Relaxed crystal structures

CdGe2Se2 (P-3m1), relaxed in HSE06:
{"group": "P-3m1", "cell": {"a": 4.179, "c": 8.312}, "sites": [["Cd", "1a", 0, 0, 0], ["Se", "2d", "1/3", "2/3", 0.1704], ["Ge", "2d", "1/3", "2/3", 0.4563]]}

Ge3Se2 (P-3m1), relaxed in HSE06:
{"group": "P-3m1", "cell": {"a": 4.147, "c": 8.417}, "sites": [["Ge", "1a", 0, 0, 0], ["Ge", "2d", "1/3", "2/3", 0.4573], ["Se", "2d", "1/3", "2/3", 0.1749]]}

Ge4Se3 (P-31m), relaxed in HSE06:
{"group": "P-31m", "cell": {"a": 7.023, "c": 9.014}, "sites": [["Ge", "2e", 0, 0, 0.1375], ["Se", "6k", 0.3304, 0, 0.1931], ["Ge", "6k", 0.3316, 0, 0.4574]]}

Ge2Se (Cmmm), relaxed in HSE06:
{"group": "Cmmm", "cell": {"a": 20.389, "b": 4.098, "c": 7.628}, "sites": [["Se", "4k", 0, 0, 0.2361], ["Ge", "4g", 0.0763, 0, 0], ["Ge", "4g", 0.3553, 0, 0], ["Ge", "8o", 0.2841, 0, 0.2608], ["Se", "4h", 0.3594, 0, 0.5]]}

Ge4Se (Immm), relaxed in HSE06:
{"group": "Immm", "cell": {"a": 31.833, "b": 4.063, "c": 7.831}, "sites": [["Se", "4i", 0, 0, 0.2306], ["Ge", "4e", 0.0487, 0, 0], ["Ge", "4f", 0.0927, 0.5, 0], ["Ge", "8m", 0.3617, 0, 0.2412], ["Se", "4e", 0.4082, 0, 0], ["Ge", "8m", 0.1823, 0, 0.2546], ["Ge", "4e", 0.2264, 0, 0], ["Ge", "4f", 0.2705, 0.5, 0]]}

Ge4Se (Immm), relaxed in r2SCAN:
{"group": "Immm", "cell": {"a": 31.702, "b": 4.054, "c": 7.811}, "sites": [["Se", "4i", 0, 0, 0.2325], ["Ge", "4e", 0.0487, 0, 0], ["Ge", "4f", 0.0927, 0.5, 0], ["Ge", "8m", 0.3621, 0, 0.2404], ["Se", "4e", 0.4093, 0, 0], ["Ge", "8m", 0.1821, 0, 0.2553], ["Ge", "4e", 0.2261, 0, 0], ["Ge", "4f", 0.2704, 0.5, 0]]}

Ge13Se3 (Cmcm), relaxed in HSE06:
{"group": "Cmcm", "cell": {"a": 7.914, "b": 52.024, "c": 4.067}, "sites": [["Ge", "4c", 0, 0.0133, 0.25], ["Se", "8g", 0.229, 0.043, 0.25], ["Ge", "4c", 0, 0.0726, 0.25], ["Ge", "4c", 0, 0.9005, 0.25], ["Se", "4c", 0, 0.4006, 0.25], ["Ge", "8g", 0.2577, 0.8727, 0.25], ["Ge", "8g", 0.2529, 0.1542, 0.25], ["Ge", "4c", 0, 0.1815, 0.25], ["Ge", "4c", 0, 0.6823, 0.25], ["Ge", "4c", 0, 0.7914, 0.25], ["Ge", "4c", 0, 0.2909, 0.25], ["Ge", "8g", 0.2498, 0.7635, 0.25]]}

Ge17Se3 (Pmma), relaxed in HSE06:
{"group": "Pmma", "cell": {"a": 4.077, "b": 7.939, "c": 31.574}, "sites": [["Ge", "2e", 0.25, 0, 0.0217], ["Se", "4k", 0.25, 0.2285, 0.0707], ["Ge", "2e", 0.25, 0, 0.1195], ["Ge", "2e", 0.25, 0, 0.8365], ["Se", "2f", 0.25, 0.5, 0.8368], ["Ge", "4k", 0.25, 0.2579, 0.7908], ["Ge", "4k", 0.25, 0.2531, 0.2533], ["Ge", "2e", 0.25, 0, 0.2979], ["Ge", "2f", 0.25, 0.5, 0.2996], ["Ge", "2e", 0.25, 0, 0.6576], ["Ge", "2f", 0.25, 0.5, 0.6565], ["Ge", "4k", 0.25, 0.2491, 0.6117], ["Ge", "4k", 0.25, 0.2494, 0.4325], ["Ge", "2e", 0.25, 0, 0.478], ["Ge", "2f", 0.25, 0.5, 0.4779]]}

Ge13Se3 (Pmma), relaxed in HSE06:
{"group": "Pmma", "cell": {"a": 4.067, "b": 7.914, "c": 26.003}, "sites": [["Ge", "2e", 0.25, 0, 0.0266], ["Se", "4k", 0.25, 0.2289, 0.0861], ["Ge", "2e", 0.25, 0, 0.1454], ["Ge", "2e", 0.25, 0, 0.8009], ["Se", "2f", 0.25, 0.5, 0.8015], ["Ge", "4k", 0.25, 0.2585, 0.7453], ["Ge", "4k", 0.25, 0.2537, 0.3084], ["Ge", "2e", 0.25, 0, 0.3625], ["Ge", "2f", 0.25, 0.5, 0.3651], ["Ge", "2e", 0.25, 0, 0.5834], ["Ge", "2f", 0.25, 0.5, 0.5812], ["Ge", "4k", 0.25, 0.2479, 0.5269]]}

Ge24Se5 (Imm2), relaxed in r2SCAN:
{"group": "Imm2", "cell": {"a": 4.054, "b": 7.909, "c": 46.822}, "sites": [["Ge", "2a", 0, 0, 0.0147], ["Se", "4d", 0, 0.2302, 0.0476], ["Ge", "2a", 0, 0, 0.0804], ["Ge", "2b", 0, 0.5, 0.6102], ["Se", "2a", 0, 0, 0.6088], ["Ge", "4d", 0, 0.2402, 0.6405], ["Ge", "4d", 0, 0.2551, 0.1704], ["Ge", "2a", 0, 0, 0.2], ["Ge", "2b", 0, 0.5, 0.2022], ["Ge", "2b", 0, 0.5, 0.73], ["Ge", "2a", 0, 0, 0.7322], ["Ge", "4d", 0, 0.2554, 0.7618], ["Ge", "4d", 0, 0.2435, 0.2918], ["Ge", "2b", 0, 0.5, 0.3204], ["Ge", "2a", 0, 0, 0.3245], ["Ge", "2a", 0, 0, 0.8496], ["Ge", "2b", 0, 0.5, 0.8553], ["Ge", "4d", 0, 0.2373, 0.8834], ["Ge", "4d", 0, 0.3419, 0.4105], ["Se", "4d", 0, 0.2442, 0.4581], ["Ge", "2b", 0, 0.5, 0.4848]]}

Ge7Se (P2/m), relaxed in HSE06:
{"group": "P2/m", "cell": {"a": 7.934, "b": 4.05, "c": 24.48, "beta": 94.64}, "sites": [["Se", "2m", 0.228, 0, 0], ["Ge", "2m", 0.0159, 0, 0.0634], ["Ge", "2n", 0.0304, 0.5, 0.1209], ["Se", "2n", 0.5305, 0.5, 0.1204], ["Ge", "2n", 0.3033, 0.5, 0.1799], ["Ge", "2n", 0.7871, 0.5, 0.18], ["Ge", "2m", 0.3129, 0, 0.2374], ["Ge", "2m", 0.8062, 0, 0.2376], ["Ge", "2m", 0.0742, 0, 0.2952], ["Ge", "2m", 0.5743, 0, 0.2975], ["Ge", "2n", 0.0887, 0.5, 0.3532], ["Ge", "2n", 0.5885, 0.5, 0.3549], ["Ge", "2n", 0.3522, 0.5, 0.4131], ["Ge", "2n", 0.8544, 0.5, 0.4127], ["Ge", "2m", 0.3668, 0, 0.4709], ["Ge", "2m", 0.8685, 0, 0.4703]]}

Ge7Se (Cmcm), relaxed in HSE06:
{"group": "Cmcm", "cell": {"a": 3.925, "b": 48.339, "c": 4.048}, "sites": [["Ge", "4c", 0, 0.0146, 0.25], ["Ge", "4c", 0, 0.5446, 0.25], ["Ge", "4c", 0, 0.4263, 0.25], ["Ge", "4c", 0, 0.8963, 0.25], ["Ge", "4c", 0, 0.1329, 0.25], ["Ge", "4c", 0, 0.6629, 0.25], ["Ge", "4c", 0, 0.3083, 0.25], ["Se", "4c", 0, 0.7782, 0.25]]}

Ge7Se (C2/m), relaxed in HSE06:
{"group": "C2/m", "cell": {"a": 33.329, "b": 4.002, "c": 5.668, "beta": 90.34}, "sites": [["Ge", "4i", 0.0305, 0, 0.1254], ["Ge", "4i", 0.53, 0, 0.3762], ["Ge", "4i", 0.5898, 0, 0.6299], ["Ge", "4i", 0.0916, 0, 0.8803], ["Ge", "4i", 0.1544, 0, 0.1175], ["Ge", "4i", 0.648, 0, 0.3685], ["Se", "4i", 0.7081, 0, 0.6102], ["Ge", "4i", 0.2205, 0, 0.8927]]}
